Relaxed structures from a DFT study of an O vacancy near the interface of amorphous Al2O3 on amorphous InGa3Zn2O8

They can include metastable forms and reference structures, such as a clean host or a free molecule. Learned potentials proposed many of the starting structures, and made any amorphous part.

A periodic cell (Al52Ga30In10O157Zn20), relaxed in r2SCAN:
269
Lattice="11 0 0 0 11 0 0 0 25.3497" pbc="T T T"
Ga 8.383 3.872 0.195
O 7.88 9.371 0.219
O 0.314 9.888 0.266
In 2.543 3.904 0.425
Zn 7.587 0.336 0.692
Zn 3.627 0.665 0.698
O 5.625 7.188 0.73
Ga 9.611 9.073 0.897
Ga 5.568 5.229 0.975
Ga 3.471 7.337 1.028
O 8.962 5.436 1.101
O 5.817 3.188 1.219
O 3.709 5.46 1.17
In 10.984 6.178 1.2
O 1.535 7.705 1.187
O 9.052 2.764 1.529
Zn 10.995 2.861 1.65
O 0.429 0.979 1.714
O 3.022 2.296 1.686
O 3.349 10.08 1.746
Zn 1.499 9.669 1.875
O 9.029 10.527 2.109
O 6.317 0.364 2.17
O 0.804 4.481 2.303
O 9.887 7.771 2.292
Ga 6.058 2.099 2.645
Zn 8.308 6.35 2.718
O 6.033 5.505 2.815
O 3.957 7.793 2.825
Ga 10.36 0.35 3.083
O 7.3 7.959 3.114
Zn 8.809 3.537 3.229
Ga 5.653 7.279 3.383
In 7.33 9.989 3.419
Ga 2.845 2.013 3.467
Ga 3.89 9.839 3.484
O 0.434 9.819 3.572
O 4.669 2.549 3.903
Zn 4.783 4.587 3.917
O 1.014 6.77 3.904
Ga 10.73 8.079 3.916
O 7.317 2.441 3.953
Ga 1.276 4.867 4.044
O 2.904 0.346 4.133
O 10.019 1.796 4.177
O 8.842 5.154 4.186
O 5.487 9.755 4.382
Zn 2.854 7.16 4.454
O 1.732 2.95 4.561
O 3.115 5.205 4.688
O 8.622 10.631 4.951
O 3.067 8.943 5.106
Zn 1.656 10.312 5.123
Ga 8.329 1.462 5.218
O 5.226 7.21 5.224
Ga 5.495 2.464 5.619
O 5.95 4.29 5.619
O 10.007 8.014 5.575
Zn 10.836 2.835 5.702
O 0.505 4.728 5.775
In 7.971 4.75 6.044
Ga 4.82 8.911 6.039
O 6.677 1.2 6.198
O 8.942 2.809 6.388
In 2.418 3.949 6.505
Zn 4.991 5.858 6.504
Zn 10.717 6.36 6.501
In 8.937 9.433 6.671
O 0.56 10.371 6.652
O 4.039 2.554 6.775
O 6.89 9.048 7.129
O 4.625 10.517 7.051
O 0.975 2.534 7.416
O 9.068 5.851 7.352
O 1.256 7.13 7.402
Ga 6.447 10.853 7.555
Zn 1.497 0.669 7.674
O 3.505 5.258 7.728
Ga 0.79 8.83 7.714
O 4.245 8.055 7.801
O 6.255 5.741 8.039
O 8.472 0.131 8.078
O 10.052 8.898 8.434
Ga 4.372 1.909 8.457
In 7.794 2.543 8.453
Zn 2.722 6.939 8.726
Ga 3.874 9.817 8.658
O 6.003 1.189 8.834
O 3.047 0.75 8.871
In 6.113 7.778 8.884
O 2.045 9.447 8.879
Ga 4.896 4.958 9.002
Zn 9.002 5.196 9.111
Ga 0.327 2.763 9.169
O 0.127 0.877 9.583
O 9.642 3.342 9.562
O 4.426 3.315 9.704
O 5.477 9.702 9.681
Ga 9.425 10.992 9.722
O 1.577 3.964 9.843
Ga 9.499 7.984 9.939
O 7.783 7.364 10.002
O 4.622 6.436 10.071
O 10.086 6.297 10.319
Zn 1.77 10.993 10.284
Zn 6.261 0.27 10.627
O 8.156 1.055 10.611
O 1.956 6.989 10.632
Ga 2.986 3.327 10.892
O 9.777 9.546 10.975
In 0.699 5.404 11.22
O 2.901 9.84 11.301
O 2.356 1.708 11.481
In 9.138 2.62 11.677
Zn 7.828 6.334 11.727
Ga 4.379 6.396 11.883
Ga 2.129 8.328 11.901
O 5.248 1.068 12.092
O 10.963 3.566 12.097
O 8.151 4.479 12.123
O 3.481 4.673 12.08
O 6.057 6.916 12.43
Zn 3.606 0.186 12.491
O 10.25 1.063 12.82
Ga 1.023 1.528 12.803
Ga 9.825 9.165 12.838
O 3.43 7.526 13.014
O 8.488 7.871 12.953
O 0.585 8.369 13.016
O 0.654 5.676 13.321
Ga 6.158 1.884 13.425
O 1.929 0.05 13.512
Ga 6.734 8.263 13.549
O 8.004 2.138 13.632
O 5.963 3.7 13.682
Zn 4.079 4.117 13.795
Al 7.809 4.114 13.825
O 6.565 10.061 13.784
Al 0.151 4.084 13.867
O 1.376 2.795 14.033
Al 0.7 7.102 14.292
O 9.694 10.046 14.45
Ga 9.423 0.962 14.586
O 9.519 4.047 14.594
O 7.49 5.63 14.793
Al 3.732 7.541 14.855
O 4.191 5.732 15.007
O 5.515 1.383 15.142
O 5.767 7.638 15.1
O 3.391 9.34 15.115
Al 2.019 10.493 15.15
O 2.085 6.854 15.304
Al 6.478 10.864 15.324
O 10.336 7.305 15.351
O 3.303 3.451 15.534
Al 5.87 5.812 15.621
Al 8.776 6.514 15.73
Al 1.503 2.528 15.815
O 8.07 0.394 15.922
O 10.556 1.929 15.873
O 0.835 4.317 15.851
Al 2.531 5.165 15.856
Al 9.961 9.021 15.951
O 0.695 9.679 16.046
O 2.325 0.971 16.053
O 8.277 8.239 16.09
Al 4.812 2.72 16.185
Al 9.839 3.587 16.377
O 5.838 4.153 16.487
O 5.766 9.826 16.532
Al 6.614 8.234 16.746
Al 4.101 9.39 16.757
O 9.034 5.207 16.935
O 8.143 2.896 16.959
O 4.094 7.67 17.013
O 6.726 6.394 17.181
Al 7.362 4.448 17.365
Al 8.037 1.235 17.485
O 2.645 5.323 17.602
O 4.381 1.97 17.68
O 2.949 10.222 17.671
O 1.623 2.598 17.767
Al 1.195 9.648 17.777
Al 2.756 1.051 17.922
Al 2.93 6.995 18.149
O 10.265 9.145 18.115
O 10.402 3.498 18.189
O 1.475 7.982 18.239
O 6.614 0.638 18.338
Al 1.28 4.36 18.35
O 9.445 0.85 18.488
Al 0.007 1.835 18.538
O 6.931 8.56 18.472
O 0.978 0.244 18.582
O 0.21 5.755 18.593
Al 9.55 5.082 18.948
Al 7.334 6.858 18.936
Al 10.834 7.462 18.961
O 7.595 4.801 19.087
O 9.08 6.889 19.087
Al 5.217 1.578 19.222
Al 6.467 10.084 19.392
Al 9.549 10.281 19.35
O 4.811 9.372 19.647
O 3.471 0.962 19.685
O 3.548 6.817 19.773
O 6.054 2.926 20.134
O 1.992 4.261 20.063
O 6.048 6.458 20.096
O 0.568 1.925 20.25
O 8.055 10.108 20.23
Al 1.089 0.177 20.477
Al 6.238 4.715 20.526
O 5.797 0.477 20.627
Al 4.999 7.851 20.636
O 2.196 9.757 20.59
O 9.879 4.713 20.668
O 0.274 7.514 20.683
Al 3.874 10.49 20.679
Al 3.04 5.513 20.822
O 10.539 10.352 20.776
Al 1.422 3.045 21.241
O 4.465 4.616 21.391
Al 6.664 1.825 21.482
Al 0.14 5.836 21.534
Al 1.826 8.163 21.529
O 6.348 8.605 21.604
O 1.896 6.267 21.925
O 3.689 8.209 21.888
Al 7.71 9.585 21.893
O 8.348 2.35 21.95
O 7.281 4.887 22.03
Al 8.964 4.215 22.13
O 1.116 0.422 22.278
O 2.792 2.459 22.257
O 0.529 4.004 22.378
O 4.021 10.935 22.486
Al 10.731 10.186 22.59
Al 4.231 3.408 22.668
O 9.201 9.061 22.714
O 7.208 0.113 22.849
O 5.72 2.469 22.845
O 9.871 6.029 22.768
Al 2.594 0.832 23.047
O 0.927 8.841 23.033
Al 6.663 5.769 23.448
O 5.091 6.394 23.431
Al 8.555 1.383 23.451
Al 9.332 7.474 23.538
Al 4.304 7.916 23.488
Al 5.48 10.811 23.53
O 10.047 0.481 23.874
O 9.351 3.731 23.911
O 7.666 7.115 24.043
Al 0.116 3.965 24.051
O 5.475 9.149 24.147
O 4.124 3.498 24.43
O 2.199 0.539 24.702
O 2.987 8.019 24.652
Al 5.774 2.607 24.773
O 6.706 4.573 24.823
Al 1.163 8.386 24.773
O 5.191 0.874 24.906
O 7.595 1.93 24.85
O 0.617 2.594 25.049
O 0.994 5.166 24.978
O 10.364 7.701 24.969
Al 6.663 8.198 25.07
Al 0.486 0.744 25.21

A periodic cell (Al52Ga30In10O157Zn20, charge +1, net moment 1 μB), relaxed in r2SCAN:
269
Lattice="11 0 0 0 11 0 0 0 25.3497" pbc="T T T"
Ga 8.385 3.84 0.188
O 7.873 9.352 0.239
O 0.318 9.878 0.277
In 2.554 3.89 0.422
Zn 7.558 0.314 0.674
Zn 3.633 0.648 0.693
O 5.64 7.177 0.761
Ga 9.613 9.064 0.896
Ga 5.576 5.217 0.979
Ga 3.474 7.321 1.035
O 8.969 5.403 1.104
O 5.825 3.174 1.225
O 3.716 5.444 1.184
In 10.986 6.164 1.189
O 1.538 7.69 1.2
O 9.056 2.732 1.529
Zn 0.001 2.857 1.637
O 0.438 0.974 1.727
O 3.033 2.283 1.69
O 3.351 10.068 1.753
Zn 1.501 9.655 1.878
O 9.031 10.513 2.118
O 6.315 0.348 2.18
O 0.798 4.473 2.31
O 9.887 7.757 2.296
Ga 6.051 2.081 2.645
Zn 8.314 6.339 2.693
O 6.031 5.478 2.834
O 3.96 7.777 2.841
Ga 10.361 0.342 3.082
Zn 8.799 3.523 3.205
O 7.311 7.92 3.17
Ga 5.654 7.251 3.4
In 7.33 9.957 3.4
Ga 2.837 1.99 3.466
Ga 3.892 9.826 3.486
O 0.433 9.809 3.58
O 4.667 2.527 3.914
Zn 4.764 4.558 3.908
O 1.007 6.755 3.94
Ga 10.73 8.07 3.915
O 7.306 2.43 3.971
Ga 1.265 4.853 4.048
O 2.911 0.329 4.148
O 10.005 1.773 4.212
O 8.87 5.134 4.164
Zn 2.853 7.143 4.45
O 5.489 9.731 4.386
O 1.727 2.93 4.567
O 3.11 5.185 4.699
O 8.603 10.606 4.951
O 3.06 8.923 5.123
Zn 1.652 10.299 5.126
Ga 8.316 1.432 5.206
O 5.226 7.185 5.255
Ga 5.509 2.433 5.616
O 5.967 4.264 5.629
O 10.03 8.012 5.593
Zn 10.854 2.801 5.696
O 0.495 4.706 5.786
In 7.979 4.754 5.992
Ga 4.804 8.895 6.03
O 6.696 1.187 6.253
O 8.914 2.79 6.426
In 2.419 3.943 6.503
Zn 5.011 5.809 6.513
Zn 10.724 6.346 6.494
In 8.933 9.416 6.656
O 0.554 10.395 6.657
O 4.057 2.573 6.782
O 4.616 10.512 7.032
O 6.915 9.02 7.147
O 9.05 5.839 7.326
O 0.973 2.525 7.424
O 1.21 7.147 7.455
Ga 6.4 10.795 7.625
Zn 1.533 0.668 7.69
O 3.486 5.277 7.733
Ga 0.77 8.859 7.72
O 4.255 8.065 7.843
O 8.51 0.131 8.081
O 6.262 5.654 8.082
In 8.008 2.259 8.379
Ga 4.401 1.958 8.467
O 10.038 8.979 8.49
Zn 2.705 6.962 8.732
Ga 3.876 9.829 8.653
O 6.08 1.311 8.813
O 3.109 0.762 8.879
In 6.141 7.752 8.872
O 2.036 9.504 8.862
Ga 4.838 4.987 9.035
Zn 8.999 5.279 9.114
Ga 0.304 2.786 9.166
O 9.568 3.364 9.47
O 5.604 9.813 9.537
O 0.149 0.9 9.596
O 4.418 3.337 9.731
Ga 9.51 10.918 9.722
O 1.565 3.962 9.844
O 7.823 7.28 9.964
Ga 9.521 7.981 9.973
O 4.642 6.477 10.088
Zn 1.828 0.033 10.298
O 10.155 6.309 10.292
O 8.226 1.067 10.541
Zn 6.311 0.336 10.621
O 1.988 7.012 10.642
Ga 2.967 3.322 10.911
O 9.784 9.529 11.015
In 0.739 5.424 11.239
O 2.979 9.828 11.263
O 2.365 1.693 11.49
In 9.152 2.608 11.694
Zn 7.816 6.328 11.757
Ga 4.376 6.411 11.9
Ga 2.154 8.353 11.916
O 5.272 1.07 12.076
O 10.957 3.58 12.07
O 8.148 4.469 12.101
O 3.466 4.686 12.078
O 6.059 6.942 12.422
Zn 3.652 0.156 12.504
O 10.263 1.044 12.82
Ga 1.041 1.478 12.822
O 8.489 7.869 12.948
Ga 9.84 9.149 12.881
O 3.437 7.538 13.033
O 0.603 8.365 13.019
O 0.665 5.67 13.326
Ga 6.164 1.883 13.43
O 1.963 0.002 13.498
O 8.011 2.126 13.608
Ga 6.741 8.268 13.567
O 5.97 3.7 13.662
Zn 4.088 4.121 13.792
Al 7.814 4.113 13.815
O 6.565 10.067 13.781
Al 0.157 4.075 13.865
O 1.378 2.777 14.014
Al 0.714 7.097 14.303
O 9.707 10.04 14.477
Ga 9.429 0.952 14.598
O 9.519 4.03 14.577
O 7.498 5.632 14.776
Al 3.745 7.539 14.881
O 4.202 5.728 15.003
O 5.512 1.38 15.134
O 5.777 7.634 15.105
O 3.419 9.339 15.124
Al 2.042 10.478 15.158
O 2.095 6.849 15.313
O 10.342 7.301 15.349
Al 6.478 10.861 15.328
O 3.306 3.447 15.522
Al 5.881 5.807 15.621
Al 8.781 6.51 15.73
Al 1.507 2.522 15.807
O 0.838 4.308 15.819
O 8.067 0.4 15.918
O 10.562 1.924 15.864
Al 2.534 5.156 15.853
O 2.332 0.968 16.04
Al 9.977 9.01 15.987
O 0.718 9.661 16.044
O 8.285 8.234 16.088
Al 4.812 2.717 16.184
Al 9.84 3.579 16.373
O 5.849 4.145 16.475
O 5.781 9.818 16.538
Al 6.629 8.227 16.753
Al 4.117 9.384 16.773
O 9.039 5.197 16.924
O 8.148 2.889 16.956
O 4.094 7.659 17.009
O 6.737 6.384 17.178
Al 7.369 4.44 17.366
Al 8.038 1.23 17.489
O 2.647 5.309 17.598
O 4.385 1.966 17.678
O 2.957 10.222 17.668
O 1.627 2.592 17.758
Al 1.21 9.64 17.777
Al 2.761 1.049 17.921
Al 2.932 6.981 18.15
O 10.265 9.138 18.093
O 10.407 3.488 18.184
O 1.481 7.975 18.243
O 6.616 0.631 18.34
Al 1.292 4.347 18.363
O 9.45 0.84 18.482
Al 0.01 1.826 18.538
O 6.939 8.548 18.478
O 0.983 0.235 18.578
O 0.22 5.742 18.594
Al 9.559 5.07 18.95
Al 7.343 6.845 18.942
Al 10.843 7.448 18.963
O 7.603 4.793 19.086
O 9.09 6.878 19.081
Al 5.22 1.571 19.223
Al 9.553 10.271 19.345
Al 6.472 10.075 19.397
O 4.813 9.362 19.641
O 3.476 0.957 19.683
O 3.555 6.803 19.77
O 6.058 2.918 20.136
O 2.005 4.247 20.066
O 6.055 6.448 20.099
O 0.575 1.915 20.247
O 8.062 10.102 20.23
Al 1.095 0.166 20.475
Al 6.242 4.706 20.531
O 5.798 0.467 20.629
Al 5.003 7.842 20.633
O 2.206 9.748 20.591
O 9.885 4.703 20.669
O 0.278 7.504 20.684
Al 3.883 10.485 20.677
Al 3.048 5.503 20.827
O 10.547 10.335 20.768
Al 1.43 3.031 21.243
O 4.473 4.611 21.403
Al 6.669 1.815 21.482
Al 0.145 5.825 21.537
Al 1.832 8.152 21.529
O 6.35 8.602 21.602
O 8.353 2.337 21.949
O 1.901 6.256 21.926
O 3.695 8.19 21.889
Al 7.717 9.574 21.892
O 7.287 4.875 22.035
Al 8.97 4.199 22.129
O 1.116 0.412 22.277
O 2.798 2.445 22.261
O 0.536 3.991 22.378
O 4.025 10.921 22.489
Al 10.736 10.172 22.586
Al 4.237 3.393 22.669
O 9.206 9.049 22.715
O 5.724 2.454 22.849
O 9.88 6.013 22.776
O 7.215 0.099 22.854
Al 2.596 0.816 23.047
O 0.934 8.831 23.038
Al 8.562 1.37 23.449
Al 6.67 5.754 23.453
O 5.1 6.385 23.463
Al 9.338 7.461 23.538
Al 4.305 7.904 23.491
Al 5.486 10.795 23.529
O 10.053 0.467 23.879
O 9.359 3.712 23.911
Al 0.123 3.951 24.048
O 7.673 7.101 24.049
O 5.477 9.134 24.153
O 4.131 3.48 24.434
O 2.203 0.524 24.705
O 2.991 8.006 24.663
Al 5.78 2.594 24.772
O 6.71 4.557 24.829
Al 1.169 8.377 24.776
O 5.209 0.854 24.915
O 7.601 1.921 24.85
O 1.003 5.149 24.981
O 10.367 7.691 24.974
O 0.623 2.581 25.053
Al 6.662 8.178 25.071
Al 0.489 0.731 25.21

A periodic cell (Al52Ga30In10O157Zn20, charge +2), relaxed in r2SCAN:
269
Lattice="11 0 0 0 11 0 0 0 25.3497" pbc="T T T"
Ga 8.386 3.804 0.178
O 7.837 9.34 0.274
O 0.328 9.873 0.293
In 2.561 3.873 0.423
Zn 7.296 0.251 0.548
Zn 3.649 0.626 0.694
O 5.648 7.158 0.785
Ga 9.606 9.076 0.907
Ga 5.584 5.203 0.995
O 8.966 5.38 1.082
Ga 3.476 7.302 1.053
O 5.839 3.16 1.234
O 3.723 5.423 1.198
In 10.982 6.151 1.173
O 1.541 7.673 1.216
O 9.084 2.707 1.516
Zn 0.02 2.854 1.629
O 0.461 0.972 1.746
O 3.061 2.267 1.696
O 3.371 10.048 1.764
Zn 1.52 9.634 1.885
O 6.296 0.337 2.212
O 9.061 10.46 2.168
O 0.804 4.472 2.315
O 9.893 7.734 2.296
Ga 6.058 2.077 2.659
Zn 8.32 6.333 2.652
O 6.03 5.456 2.862
O 3.967 7.753 2.87
Ga 10.384 0.323 3.085
Zn 8.809 3.497 3.17
O 7.327 7.879 3.226
Ga 5.66 7.231 3.44
In 7.353 9.927 3.371
Ga 2.844 1.971 3.467
Ga 3.915 9.809 3.497
O 0.463 9.792 3.594
O 4.676 2.524 3.934
Zn 4.743 4.549 3.913
Ga 10.739 8.062 3.908
O 7.315 2.427 3.991
O 1.015 6.749 3.987
Ga 1.262 4.849 4.05
O 8.928 5.112 4.11
O 2.945 0.318 4.164
O 9.999 1.732 4.253
O 5.516 9.693 4.389
Zn 2.861 7.139 4.489
O 1.732 2.914 4.569
O 3.104 5.171 4.723
O 8.556 10.574 4.986
Zn 1.678 10.289 5.135
Ga 8.308 1.4 5.208
O 3.089 8.916 5.158
O 5.232 7.155 5.307
Ga 5.516 2.422 5.628
O 10.04 7.999 5.595
Zn 10.886 2.761 5.679
O 6 4.249 5.66
O 0.482 4.682 5.792
In 8.013 4.751 5.9
Ga 4.845 8.892 6.045
O 6.71 1.198 6.309
O 8.877 2.78 6.469
In 2.418 3.949 6.508
Zn 10.73 6.334 6.485
Zn 5.063 5.766 6.559
In 8.872 9.334 6.641
O 0.545 10.421 6.64
O 4.067 2.597 6.797
O 4.622 10.526 7.036
O 6.859 8.97 7.148
O 9.012 5.843 7.274
O 0.957 2.521 7.428
O 1.187 7.164 7.467
Zn 1.542 0.667 7.702
O 3.482 5.295 7.745
Ga 0.745 8.882 7.692
Ga 6.386 10.771 7.683
O 4.24 8.09 7.91
O 8.465 0.038 8.092
O 6.274 5.566 8.185
In 8.098 2.117 8.34
Ga 4.416 1.999 8.483
O 10.02 8.989 8.5
Zn 2.678 6.982 8.737
Ga 3.857 9.864 8.656
O 6.143 1.453 8.817
O 1.997 9.584 8.825
O 3.147 0.783 8.893
In 6.112 7.744 8.91
Ga 0.231 2.817 9.142
Ga 4.779 5.002 9.091
Zn 8.884 5.377 9.084
O 9.451 3.398 9.362
O 5.657 9.911 9.486
O 0.107 0.929 9.579
Ga 9.529 10.866 9.718
O 4.364 3.35 9.766
O 1.504 3.965 9.834
O 7.822 7.257 9.944
Ga 9.527 7.975 9.989
O 4.61 6.506 10.119
Zn 1.827 0.069 10.294
O 10.129 6.292 10.267
O 8.255 1.084 10.491
Zn 6.326 0.403 10.627
O 1.937 7.039 10.625
Ga 2.897 3.322 10.923
O 9.775 9.518 11.029
In 0.712 5.441 11.24
O 2.988 9.822 11.223
O 2.323 1.681 11.487
In 9.135 2.594 11.721
Zn 7.808 6.325 11.785
Ga 4.364 6.409 11.934
Ga 2.144 8.363 11.913
O 10.922 3.587 12.046
O 5.257 1.075 12.069
O 8.117 4.457 12.085
O 3.42 4.691 12.078
O 6.05 6.955 12.417
Zn 3.657 0.125 12.501
O 10.246 1.023 12.821
Ga 1.028 1.436 12.842
O 8.474 7.875 12.938
Ga 9.834 9.143 12.904
O 3.418 7.549 13.036
O 0.592 8.36 13.014
O 0.639 5.667 13.32
Ga 6.139 1.882 13.439
O 1.968 10.966 13.491
O 7.989 2.113 13.592
O 5.949 3.699 13.649
Ga 6.729 8.273 13.581
Zn 4.066 4.115 13.789
Al 7.791 4.112 13.81
O 6.546 10.073 13.779
Al 0.138 4.068 13.862
O 1.359 2.764 13.996
Al 0.7 7.092 14.303
O 9.697 10.034 14.494
Ga 9.412 0.941 14.613
O 9.496 4.011 14.563
O 7.484 5.635 14.762
Al 3.732 7.537 14.895
O 4.191 5.726 14.99
O 5.49 1.376 15.134
O 5.767 7.632 15.107
O 3.422 9.336 15.128
Al 2.041 10.465 15.167
O 2.081 6.842 15.309
O 10.326 7.296 15.344
Al 6.459 10.859 15.334
O 3.288 3.442 15.515
Al 5.869 5.804 15.62
Al 8.764 6.506 15.733
Al 1.491 2.518 15.8
O 0.82 4.302 15.793
Al 2.516 5.151 15.848
O 8.048 0.402 15.918
O 10.549 1.919 15.855
O 2.319 0.966 16.03
Al 9.972 9 16.008
O 0.716 9.647 16.044
O 8.273 8.231 16.087
Al 4.793 2.717 16.189
Al 9.821 3.57 16.37
O 5.837 4.141 16.466
O 5.774 9.81 16.544
Al 6.623 8.222 16.761
Al 4.112 9.376 16.784
O 9.026 5.187 16.914
O 8.132 2.881 16.955
O 4.078 7.648 17.003
O 6.73 6.377 17.175
Al 7.355 4.433 17.367
Al 8.023 1.225 17.495
O 2.634 5.3 17.591
O 4.371 1.964 17.681
O 2.945 10.22 17.662
O 1.613 2.587 17.751
Al 1.203 9.632 17.78
Al 2.748 1.046 17.921
O 10.255 9.13 18.084
O 10.393 3.48 18.18
Al 2.922 6.969 18.153
O 1.473 7.967 18.249
O 6.602 0.623 18.344
Al 1.288 4.338 18.372
O 9.44 0.832 18.479
Al 10.998 1.819 18.54
O 6.93 8.537 18.485
O 0.973 0.229 18.577
O 0.215 5.73 18.597
Al 7.337 6.835 18.947
Al 9.553 5.059 18.952
Al 10.837 7.435 18.969
O 7.595 4.787 19.087
O 9.085 6.869 19.077
Al 5.209 1.564 19.227
Al 9.548 10.264 19.343
Al 6.464 10.065 19.406
O 4.801 9.354 19.636
O 3.466 0.949 19.683
O 3.555 6.79 19.769
O 6.051 2.909 20.139
O 2.01 4.235 20.066
O 6.056 6.443 20.113
O 0.568 1.908 20.246
O 8.059 10.095 20.229
Al 1.088 0.157 20.476
Al 6.238 4.697 20.537
O 5.79 0.456 20.635
Al 4.997 7.837 20.634
O 2.198 9.739 20.594
O 9.88 4.697 20.672
O 0.269 7.494 20.691
Al 3.873 10.476 20.674
Al 3.048 5.495 20.832
O 10.542 10.324 20.769
Al 1.431 3.02 21.24
O 4.472 4.603 21.415
Al 6.67 1.804 21.48
Al 0.142 5.813 21.544
Al 1.825 8.142 21.533
O 6.337 8.616 21.603
O 8.353 2.324 21.943
O 1.898 6.248 21.928
O 3.689 8.176 21.893
Al 7.722 9.566 21.892
O 7.285 4.859 22.04
Al 8.967 4.181 22.126
O 1.11 0.403 22.279
O 2.794 2.432 22.26
O 0.54 3.983 22.375
O 4.017 10.911 22.491
Al 10.733 10.162 22.59
Al 4.234 3.374 22.669
O 9.205 9.036 22.721
O 9.884 5.994 22.794
O 7.224 0.086 22.863
O 5.717 2.428 22.85
Al 2.588 0.806 23.047
O 0.933 8.822 23.046
Al 8.582 1.377 23.455
Al 6.669 5.74 23.457
O 5.103 6.38 23.485
Al 9.34 7.449 23.543
Al 4.294 7.89 23.496
Al 5.488 10.77 23.498
O 10.061 0.456 23.887
O 9.367 3.671 23.903
Al 0.13 3.936 24.044
O 7.674 7.087 24.053
O 5.47 9.12 24.158
O 4.132 3.442 24.438
O 2.219 0.514 24.711
O 2.99 7.993 24.679
O 7.599 1.93 24.843
Al 5.792 2.597 24.764
O 6.704 4.538 24.829
Al 1.169 8.371 24.785
O 5.278 0.806 24.938
O 1.009 5.133 24.981
O 10.359 7.697 24.984
O 0.641 2.568 25.053
Al 6.65 8.15 25.069
Al 0.498 0.719 25.218
